Relaxed structures from a DFT study of P at the Σ5 (210)[001] symmetric tilt grain boundary in fcc Rh

They can include metastable forms and reference structures, such as a clean host or a free molecule. Learned potentials proposed many of the starting structures, and made any amorphous part.

A slab (PRh150, net moment 6.7 μB), relaxed in r2SCAN with the first 25 atoms held:
151
Lattice="9.5015 -4.2492 0 0 8.4984 0 0 0 37.74" pbc="T T F"
Rh 8.548 -3.457 17.471
Rh 2.847 0.792 17.471
Rh 6.647 0.792 17.471
Rh 0.946 5.041 17.471
Rh 4.747 5.041 17.471
Rh 6.647 -1.758 18.122
Rh 0.947 2.491 18.122
Rh 4.747 2.491 18.122
Rh 8.548 2.491 18.122
Rh 2.847 6.74 18.122
Rh 0.947 0.028 19.313
Rh 4.747 0.028 19.313
Rh 8.548 0.028 19.313
Rh 2.847 4.278 19.313
Rh 6.647 4.278 19.313
Rh 6.647 -1.56 20.485
Rh 0.947 2.688 20.485
Rh 4.747 2.688 20.485
Rh 8.548 2.688 20.485
Rh 2.847 6.938 20.485
Rh 8.548 -3.306 21.118
Rh 2.847 0.943 21.118
Rh 6.647 0.943 21.118
Rh 0.946 5.192 21.118
Rh 4.747 5.192 21.118
P 8.545 -1.864 6.025
Rh 6.709 -0.11 6.442
Rh 0.881 4.138 6.442
Rh 8.546 4.235 6.427
Rh 2.867 -0.094 6.488
Rh 4.723 4.156 6.488
Rh 6.62 -2.643 7.222
Rh 0.97 1.607 7.222
Rh 4.754 1.608 7.247
Rh 2.836 5.858 7.246
Rh 8.547 1.652 7.256
Rh 4.766 -0.951 7.994
Rh 2.823 3.298 7.994
Rh 6.649 3.305 7.99
Rh 0.94 7.554 7.99
Rh 8.545 -0.908 8.121
Rh 8.546 -3.482 8.935
Rh 2.862 0.778 8.923
Rh 6.648 0.788 8.911
Rh 0.944 5.037 8.912
Rh 4.729 5.026 8.924
Rh 6.641 -1.76 9.788
Rh 0.949 2.489 9.788
Rh 4.747 2.497 9.763
Rh 8.546 2.491 9.767
Rh 2.843 6.746 9.763
Rh 0.949 -0.069 10.587
Rh 4.758 -0.07 10.593
Rh 8.547 -0.057 10.646
Rh 2.833 4.179 10.593
Rh 6.642 4.18 10.587
Rh 8.547 -2.627 11.457
Rh 2.852 1.622 11.452
Rh 6.647 1.633 11.46
Rh 0.944 5.882 11.46
Rh 4.739 5.871 11.453
Rh 2.85 -0.93 12.311
Rh 6.645 -0.93 12.323
Rh 0.948 3.319 12.323
Rh 4.742 3.319 12.311
Rh 8.547 3.321 12.316
Rh 0.949 0.762 13.124
Rh 4.75 0.761 13.128
Rh 8.547 0.769 13.147
Rh 2.843 5.01 13.127
Rh 6.643 5.011 13.124
Rh 4.744 -1.783 14.017
Rh 8.547 -1.782 14.017
Rh 2.848 2.467 14.018
Rh 6.647 2.471 14.015
Rh 0.946 6.721 14.015
Rh 2.849 -0.082 14.87
Rh 6.648 -0.083 14.875
Rh 0.947 4.167 14.875
Rh 4.745 4.167 14.87
Rh 8.548 4.17 14.873
Rh 6.645 -2.649 15.67
Rh 0.948 1.6 15.67
Rh 4.748 1.602 15.671
Rh 8.547 1.603 15.675
Rh 2.845 5.851 15.671
Rh 4.747 -0.913 16.568
Rh 8.548 -0.913 16.57
Rh 2.848 3.336 16.568
Rh 6.647 3.337 16.566
Rh 0.947 7.586 16.566
Rh 4.747 -0.757 22.038
Rh 8.548 -0.757 22.037
Rh 2.847 3.492 22.038
Rh 6.648 3.492 22.038
Rh 0.947 7.741 22.038
Rh 6.648 -2.474 22.91
Rh 0.947 1.775 22.91
Rh 4.747 1.775 22.91
Rh 8.548 1.775 22.91
Rh 2.847 6.025 22.91
Rh 2.847 0.09 23.712
Rh 6.648 0.09 23.712
Rh 0.947 4.339 23.712
Rh 4.747 4.339 23.712
Rh 8.548 4.339 23.712
Rh 4.747 -1.618 24.595
Rh 8.547 -1.618 24.595
Rh 2.846 2.631 24.595
Rh 6.647 2.631 24.595
Rh 0.946 6.881 24.595
Rh 0.947 0.937 25.454
Rh 4.747 0.937 25.454
Rh 8.548 0.937 25.454
Rh 2.847 5.186 25.454
Rh 6.648 5.186 25.454
Rh 2.846 -0.752 26.27
Rh 6.647 -0.752 26.27
Rh 0.946 3.497 26.27
Rh 4.746 3.497 26.27
Rh 8.547 3.497 26.27
Rh 8.547 -2.447 27.141
Rh 2.846 1.802 27.141
Rh 6.647 1.802 27.141
Rh 0.946 6.051 27.141
Rh 4.747 6.051 27.141
Rh 0.945 0.113 27.977
Rh 4.746 0.113 27.977
Rh 8.547 0.113 27.977
Rh 2.846 4.362 27.977
Rh 6.646 4.362 27.977
Rh 6.646 -1.593 28.814
Rh 0.945 2.657 28.814
Rh 4.746 2.657 28.814
Rh 8.547 2.657 28.814
Rh 2.846 6.906 28.813
Rh 8.546 -3.331 29.726
Rh 2.845 0.918 29.726
Rh 6.646 0.918 29.726
Rh 0.945 5.167 29.726
Rh 4.745 5.167 29.726
Rh 4.746 -0.764 30.489
Rh 8.547 -0.764 30.489
Rh 2.846 3.486 30.489
Rh 6.646 3.486 30.489
Rh 0.946 7.735 30.489
Rh 6.647 -2.457 31.247
Rh 0.946 1.792 31.247
Rh 4.747 1.792 31.247
Rh 8.547 1.792 31.247
Rh 2.846 6.041 31.247

A slab (PRh150, net moment 3.4 μB), relaxed in r2SCAN with the first 25 atoms held:
151
Lattice="9.5015 -4.2492 0 0 8.4984 0 0 0 37.74" pbc="T T F"
Rh 8.548 -3.457 17.471
Rh 2.847 0.792 17.471
Rh 6.647 0.792 17.471
Rh 0.946 5.041 17.471
Rh 4.747 5.041 17.471
Rh 6.647 -1.758 18.122
Rh 0.947 2.491 18.122
Rh 4.747 2.491 18.122
Rh 8.548 2.491 18.122
Rh 2.847 6.74 18.122
Rh 0.947 0.028 19.313
Rh 4.747 0.028 19.313
Rh 8.548 0.028 19.313
Rh 2.847 4.278 19.313
Rh 6.647 4.278 19.313
Rh 6.647 -1.56 20.485
Rh 0.947 2.688 20.485
Rh 4.747 2.688 20.485
Rh 8.548 2.688 20.485
Rh 2.847 6.938 20.485
Rh 8.548 -3.306 21.118
Rh 2.847 0.943 21.118
Rh 6.647 0.943 21.118
Rh 0.946 5.192 21.118
Rh 4.747 5.192 21.118
P 0.944 -0.081 5.722
Rh 3.015 -0.09 6.398
Rh 8.374 4.159 6.398
Rh 6.605 -0.093 6.504
Rh 0.944 4.211 6.481
Rh 4.785 4.158 6.504
Rh 0.945 1.685 7.162
Rh 6.628 -2.619 7.274
Rh 4.763 1.631 7.273
Rh 8.502 1.584 7.253
Rh 2.888 5.834 7.253
Rh 8.543 -0.957 8.006
Rh 2.847 3.293 8.007
Rh 0.944 7.538 7.959
Rh 4.746 -0.963 8.073
Rh 6.644 3.286 8.074
Rh 8.534 -3.459 8.919
Rh 2.857 0.791 8.92
Rh 6.649 0.776 8.933
Rh 0.945 5.038 8.91
Rh 4.742 5.025 8.933
Rh 6.661 -1.76 9.795
Rh 0.945 2.481 9.762
Rh 4.73 2.489 9.795
Rh 8.559 2.504 9.761
Rh 2.832 6.753 9.761
Rh 0.945 -0.06 10.573
Rh 4.746 -0.074 10.605
Rh 8.554 -0.068 10.595
Rh 2.838 4.181 10.595
Rh 6.647 4.175 10.605
Rh 8.554 -2.623 11.459
Rh 2.838 1.626 11.459
Rh 6.649 1.627 11.459
Rh 0.945 5.879 11.456
Rh 4.742 5.876 11.459
Rh 2.844 -0.931 12.317
Rh 6.646 -0.929 12.321
Rh 0.946 3.323 12.323
Rh 4.748 3.321 12.32
Rh 8.55 3.318 12.317
Rh 0.946 0.762 13.126
Rh 4.746 0.762 13.13
Rh 8.546 0.762 13.126
Rh 2.847 5.012 13.126
Rh 6.646 5.011 13.131
Rh 4.747 -1.779 14.02
Rh 8.546 -1.783 14.013
Rh 2.847 2.466 14.013
Rh 6.646 2.47 14.02
Rh 0.946 6.719 14.017
Rh 2.849 -0.082 14.873
Rh 6.648 -0.081 14.874
Rh 0.947 4.168 14.871
Rh 4.747 4.168 14.874
Rh 8.546 4.167 14.872
Rh 6.647 -2.646 15.673
Rh 0.946 1.6 15.671
Rh 4.747 1.603 15.673
Rh 8.547 1.602 15.671
Rh 2.846 5.851 15.671
Rh 4.748 -0.911 16.569
Rh 8.549 -0.913 16.566
Rh 2.846 3.337 16.566
Rh 6.647 3.337 16.569
Rh 0.947 7.586 16.566
Rh 4.747 -0.757 22.038
Rh 8.548 -0.757 22.037
Rh 2.847 3.493 22.037
Rh 6.648 3.493 22.037
Rh 0.947 7.741 22.038
Rh 6.647 -2.474 22.91
Rh 0.947 1.775 22.91
Rh 4.747 1.775 22.91
Rh 8.548 1.775 22.91
Rh 2.847 6.025 22.91
Rh 2.847 0.09 23.712
Rh 6.648 0.09 23.712
Rh 0.947 4.339 23.712
Rh 4.747 4.339 23.712
Rh 8.548 4.339 23.712
Rh 4.747 -1.618 24.595
Rh 8.547 -1.618 24.595
Rh 2.846 2.631 24.595
Rh 6.647 2.631 24.595
Rh 0.946 6.881 24.595
Rh 0.947 0.937 25.454
Rh 4.747 0.937 25.454
Rh 8.548 0.937 25.454
Rh 2.847 5.186 25.454
Rh 6.648 5.186 25.454
Rh 2.846 -0.752 26.27
Rh 6.647 -0.752 26.27
Rh 0.946 3.498 26.27
Rh 4.746 3.498 26.27
Rh 8.547 3.498 26.27
Rh 8.547 -2.447 27.141
Rh 2.846 1.802 27.141
Rh 6.647 1.802 27.141
Rh 0.946 6.052 27.141
Rh 4.747 6.052 27.141
Rh 0.945 0.113 27.977
Rh 4.746 0.113 27.977
Rh 8.547 0.113 27.977
Rh 2.846 4.362 27.977
Rh 6.646 4.362 27.977
Rh 6.646 -1.592 28.814
Rh 0.946 2.657 28.814
Rh 4.746 2.657 28.813
Rh 8.547 2.657 28.814
Rh 2.846 6.906 28.814
Rh 8.546 -3.331 29.726
Rh 2.845 0.918 29.726
Rh 6.646 0.918 29.726
Rh 0.945 5.168 29.726
Rh 4.745 5.168 29.726
Rh 4.746 -0.763 30.489
Rh 8.547 -0.763 30.489
Rh 2.846 3.486 30.489
Rh 6.646 3.486 30.489
Rh 0.945 7.735 30.489
Rh 6.647 -2.457 31.247
Rh 0.946 1.792 31.247
Rh 4.747 1.792 31.247
Rh 8.547 1.792 31.247
Rh 2.846 6.042 31.247

A slab (PRh149, net moment 8.4 μB), relaxed in r2SCAN with the first 25 atoms held:
150
Lattice="9.5015 -4.2492 0 0 8.4984 0 0 0 37.74" pbc="T T F"
Rh 8.548 -3.457 17.471
Rh 2.847 0.792 17.471
Rh 6.647 0.792 17.471
Rh 0.946 5.041 17.471
Rh 4.747 5.041 17.471
Rh 6.647 -1.758 18.122
Rh 0.947 2.491 18.122
Rh 4.747 2.491 18.122
Rh 8.548 2.491 18.122
Rh 2.847 6.74 18.122
Rh 0.947 0.028 19.313
Rh 4.747 0.028 19.313
Rh 8.548 0.028 19.313
Rh 2.847 4.278 19.313
Rh 6.647 4.278 19.313
Rh 6.647 -1.56 20.485
Rh 0.947 2.688 20.485
Rh 4.747 2.688 20.485
Rh 8.548 2.688 20.485
Rh 2.847 6.938 20.485
Rh 8.548 -3.306 21.118
Rh 2.847 0.943 21.118
Rh 6.647 0.943 21.118
Rh 0.946 5.192 21.118
Rh 4.747 5.192 21.118
Rh 2.845 -0.076 6.494
Rh 6.646 -0.075 6.494
Rh 0.945 4.174 6.494
Rh 4.746 4.174 6.494
Rh 8.546 4.174 6.494
Rh 6.646 -2.635 7.256
Rh 0.945 1.614 7.256
Rh 4.745 1.614 7.256
Rh 8.546 1.614 7.256
Rh 2.845 5.863 7.256
Rh 4.745 -0.954 8.012
Rh 8.545 -0.954 8.012
Rh 2.844 3.295 8.012
Rh 6.645 3.295 8.012
Rh 0.944 7.544 8.012
Rh 8.546 -3.464 8.923
Rh 2.845 0.785 8.923
Rh 6.646 0.785 8.923
Rh 0.945 5.035 8.923
Rh 4.745 5.034 8.923
Rh 6.646 -1.754 9.776
Rh 0.945 2.495 9.775
Rh 4.745 2.495 9.776
Rh 8.546 2.495 9.775
Rh 2.845 6.744 9.776
Rh 0.945 -0.071 10.595
Rh 4.746 -0.071 10.595
Rh 8.547 -0.071 10.595
Rh 2.846 4.179 10.595
Rh 6.646 4.179 10.595
Rh 8.546 -2.623 11.459
Rh 2.845 1.626 11.459
Rh 6.646 1.626 11.459
Rh 0.945 5.875 11.459
Rh 4.746 5.875 11.459
Rh 2.846 -0.931 12.316
Rh 6.647 -0.931 12.316
Rh 0.946 3.318 12.316
Rh 4.747 3.318 12.316
Rh 8.547 3.318 12.316
Rh 0.946 0.76 13.127
Rh 4.746 0.76 13.127
Rh 8.547 0.76 13.127
Rh 2.846 5.01 13.127
Rh 6.646 5.01 13.127
Rh 4.747 -1.781 14.018
Rh 8.547 -1.781 14.018
Rh 2.846 2.468 14.018
Rh 6.647 2.468 14.018
Rh 0.946 6.717 14.018
Rh 2.847 -0.082 14.872
Rh 6.648 -0.083 14.872
Rh 0.947 4.167 14.872
Rh 4.748 4.167 14.872
Rh 8.548 4.167 14.872
Rh 6.647 -2.648 15.671
Rh 0.946 1.601 15.671
Rh 4.747 1.601 15.671
Rh 8.547 1.601 15.671
Rh 2.846 5.851 15.67
Rh 4.747 -0.913 16.567
Rh 8.548 -0.912 16.567
Rh 2.847 3.337 16.567
Rh 6.648 3.337 16.567
Rh 0.947 7.586 16.567
Rh 4.748 -0.755 22.037
Rh 8.547 -0.755 22.035
Rh 2.849 3.494 22.035
Rh 6.646 3.493 22.037
Rh 0.946 7.743 22.038
Rh 6.646 -2.474 22.909
Rh 0.946 1.774 22.906
Rh 4.749 1.776 22.909
Rh 8.547 1.778 22.911
Rh 2.848 6.028 22.911
Rh 2.849 0.092 23.712
Rh 6.65 0.091 23.711
Rh 0.947 4.344 23.707
Rh 4.745 4.341 23.712
Rh 8.546 4.341 23.712
Rh 4.748 -1.615 24.595
Rh 8.542 -1.615 24.593
Rh 2.852 2.634 24.593
Rh 6.645 2.634 24.595
Rh 0.946 6.885 24.596
Rh 0.947 0.942 25.45
Rh 4.75 0.938 25.454
Rh 8.543 0.941 25.459
Rh 2.851 5.19 25.459
Rh 6.644 5.188 25.454
Rh 0.945 3.51 26.22
Rh 6.649 -0.751 26.279
Rh 2.845 -0.748 26.274
Rh 4.743 3.498 26.279
Rh 8.547 3.502 26.273
Rh 8.55 -2.445 27.134
Rh 2.843 1.805 27.134
Rh 6.649 1.806 27.144
Rh 0.945 6.052 27.143
Rh 4.744 6.055 27.144
Rh 0.945 0.108 27.972
Rh 4.757 0.106 27.967
Rh 8.556 0.105 27.988
Rh 2.836 4.355 27.989
Rh 6.635 4.355 27.967
Rh 6.655 -1.606 28.822
Rh 4.737 2.643 28.821
Rh 0.946 2.677 28.797
Rh 8.546 2.664 28.82
Rh 2.846 6.914 28.819
Rh 6.655 0.912 29.715
Rh 0.945 5.194 29.729
Rh 4.737 5.161 29.715
Rh 8.546 -3.321 29.752
Rh 2.846 0.929 29.752
Rh 4.753 -0.767 30.493
Rh 8.569 -0.776 30.528
Rh 2.824 3.475 30.529
Rh 6.638 3.482 30.493
Rh 0.945 7.748 30.519
P 0.945 1.701 30.898
Rh 6.607 -2.468 31.252
Rh 4.784 1.781 31.252
Rh 8.533 1.796 31.255
Rh 2.86 6.046 31.255
